Relaxed structures from a DFT study of interstitial O in amorphous Ga-Zn oxide (Ga:Zn = 2:1)

They can include metastable forms and reference structures, such as a clean host or a free molecule. Learned potentials proposed many of the starting structures, and made any amorphous part.

A periodic cell (Ga48O97Zn24, charge -2), relaxed in HSE06:
169
Lattice="12.9038 0 0 0 12.9038 0 0 0 12.9038" pbc="T T T"
O 6.658 6.269 0.042
O 9.128 0.314 0.139
O 0.342 1.48 0.083
Ga 5.555 2.644 0.163
O 10.927 2.793 0.238
Ga 9.133 3.268 0.237
O 5.873 0.726 0.332
Zn 2.573 4.767 0.325
O 9.354 5.127 0.267
Ga 12.206 10.873 0.342
Ga 4.818 9.255 0.516
O 4.412 10.984 0.531
O 0.864 4.016 0.731
O 3.771 3.186 0.758
O 3.145 0.396 1.054
O 9.042 10.41 1.062
O 11.516 12.415 1.193
O 11.647 9.415 1.327
O 11.894 6.272 1.36
O 6.423 8.89 1.363
Ga 9.687 12.07 1.453
Ga 5.012 12.385 1.53
Ga 1.884 7.794 1.617
Ga 6.988 7.119 1.697
O 8.795 7.288 1.734
O 3.661 8.391 1.684
Ga 10.117 6.051 1.799
Zn 12.888 0.938 1.913
O 8.926 2.649 1.996
O 5.959 3.1 1.981
O 2.11 6.014 1.952
Ga 7.608 10.086 2.067
Zn 0.315 5.062 2.187
O 6.724 11.732 2.3
Zn 10.686 3.059 2.527
Ga 4.18 3.324 2.53
Ga 2.735 0.477 2.841
Ga 7.473 2.977 3.011
O 0.989 8.627 3.003
Ga 12.111 9.145 3.034
O 12.25 2.329 3.138
O 5.892 6.845 3.114
O 10.303 4.89 3.2
O 9.306 12.278 3.243
O 1.035 12.842 3.222
Ga 4.534 8.052 3.325
O 4.235 12.416 3.271
O 3.122 2.176 3.517
O 4.131 4.636 3.739
Ga 7.56 12.617 3.719
O 10.99 7.857 3.77
O 8.063 9.418 3.779
O 7.141 1.453 4.013
O 7.589 4.522 3.953
Zn 2.474 5.618 3.962
O 0.605 4.806 4.092
O 5.07 9.648 4.066
O 11.939 10.702 4.056
Zn 5.818 5.274 4.423
O 3.154 7.441 4.36
Ga 0.12 3.082 4.607
Ga 9.42 8.326 4.612
Zn 3.811 11.106 4.635
Zn 10.221 11.266 4.714
Ga 0.42 11.804 4.666
Ga 9.255 5.129 4.767
Zn 12.168 6.442 4.763
O 1.871 10.65 4.783
Ga 1.763 8.743 4.882
Ga 6.656 9.909 4.939
O 8.498 6.825 5.026
O 7.118 11.656 5.253
O 1.294 1.891 5.439
Ga 3.018 2.461 5.412
O 0.668 7.416 5.492
Zn 6.152 1.851 5.592
O 10.866 5.587 5.806
O 4.296 1.328 5.974
O 9.82 9.532 5.972
O 9.181 3.731 6.139
O 9.572 12.395 6.098
O 12.516 12.66 6.135
O 12.081 2.946 6.174
O 6.187 3.649 6.213
O 2.992 4.092 6.248
O 5.246 6.195 6.162
Zn 7.045 6.943 6.288
O 6.643 8.836 6.408
Zn 3.654 7.198 6.461
O 2.824 8.915 6.492
O 4.39 11.378 6.516
Ga 10.886 4.116 6.896
Ga 0.195 1.395 6.95
Ga 7.921 12.321 6.971
O 6.647 0.73 7.12
Ga 4.886 0.107 7.237
Ga 7.691 3.944 7.17
Zn 4.789 4.512 7.172
Ga 10.774 12.67 7.437
Zn 0.639 7.359 7.479
O 12.525 9.014 7.455
Ga 10.786 9.46 7.52
Ga 3.327 10.268 7.546
O 7.653 5.734 7.689
O 2.364 6.504 7.715
Ga 2.284 4.726 7.875
O 11.505 1.3 8.085
Ga 6.35 9.425 8.088
O 7.063 11.104 8.175
O 1.419 1.229 8.322
O 2.027 11.132 8.44
O 11.199 11.129 8.386
O 8.995 0.111 8.473
O 0.769 4.09 8.561
Zn 0.327 10.386 8.591
O 10.825 4.298 8.714
O 4.603 9.381 8.692
O 7.741 3.129 8.779
O 3.799 4.138 8.829
O 4.381 0.155 8.936
O 12.492 6.618 9.046
O 10.228 8.589 9.116
O 7.333 8.271 9.179
Ga 7.212 6.373 9.32
Zn 2.45 12.793 9.301
Ga 8.238 1.488 9.38
Ga 12.387 4.863 9.649
Zn 1.323 2.53 9.684
Zn 9.212 4.103 9.787
Ga 11.226 1.685 9.851
O 5.638 6.02 10.043
Ga 11.786 7.995 10
Ga 7.185 11.579 9.996
Ga 8.752 8.916 10.211
O 0.256 9.217 10.202
Zn 10.556 11.439 10.344
O 9.566 2.283 10.446
O 8.729 10.72 10.404
O 12.436 2.854 10.547
O 8.514 5.736 10.467
Ga 4.522 9.682 10.534
O 7.162 0.47 10.577
Zn 4.715 0.902 10.64
Ga 3.885 3.971 10.66
O 11.409 0.166 10.801
O 5.799 10.885 10.87
O 2.914 0.26 11.198
O 5.12 2.7 11.247
O 2.313 3.13 11.187
O 2.895 10.041 11.19
O 12.542 5.118 11.515
Ga 5.228 6.519 11.713
O 11.234 7.607 11.704
Ga 1.293 9.34 11.677
O 4.884 8.328 11.829
O 3.799 5.403 11.884
O 8.626 8.173 11.869
O 11.106 10.46 11.876
Ga 8.417 6.381 12.182
Ga 7.544 0.836 12.402
Ga 12.66 3.291 12.386
O 7.522 2.708 12.479
Zn 2.786 11.718 12.499
Zn 11.228 0.841 12.562
Zn 2.311 1.649 12.56
Ga 12.486 6.633 12.554
O 1.134 7.784 12.781
Zn 10.127 9.068 12.872
O 1.065 10.75 12.88
